Relaxed structures from a DFT study of a free-standing 0.45 nm diameter [111] nanowire of RhSi (P213); 10 atoms per repeat

They can include metastable forms, forms that only their symmetry keeps from distorting, and reference structures, such as a clean host or a free molecule. Many lattices were held, and may come from another functional.

A wire (5 Rh and 5 Si atoms), relaxed in PBEsol:
10
Lattice="8.1159 0 0 0 15.3 0 0 -7.65 13.2502" pbc="T F F"
Si 2.944 5.141 5.024
Rh 2.562 2.922 5.553
Rh 0.848 5.059 6.052
Si 4.623 2.24 6.225
Si 0.421 2.756 6.407
Rh 4.641 4.519 6.461
Si 6.836 4.831 7.222
Rh 6.507 2.565 7.397
Si 2.539 4.326 7.472
Rh 0.5 3.891 8.437

A wire (5 Rh and 5 Si atoms), relaxed in r2SCAN:
10
Lattice="8.1159 0 0 0 15.3 0 0 -7.65 13.2502" pbc="T F F"
Si 2.941 5.143 5.031
Rh 2.557 2.919 5.547
Rh 0.825 5.078 6.04
Si 4.618 2.222 6.215
Si 0.417 2.772 6.417
Rh 4.655 4.502 6.442
Si 6.831 4.806 7.267
Rh 6.502 2.536 7.406
Si 2.545 4.369 7.443
Rh 0.531 3.902 8.443
